Relaxed structures: bilayer NaTi2O4(OH)

The layers stand free in vacuum.

One layer alone (1 H, 1 Na, 5 O and 2 Ti atoms), relaxed in r2SCAN+rVV10:
9
Lattice="3.0289 0.0023 0 -0.0028 3.6584 0 0 0 32.4" pbc="T T F"
O 2.064 2.799 16.801
Ti 0.549 2.798 17.81
O 0.552 0.969 18.449
O 2.066 2.799 19.428
Ti 2.066 0.97 20.053
O 0.552 0.969 21.075
Na 0.484 0.968 23.484
O 1.928 2.798 23.802
H 2.365 2.797 24.662
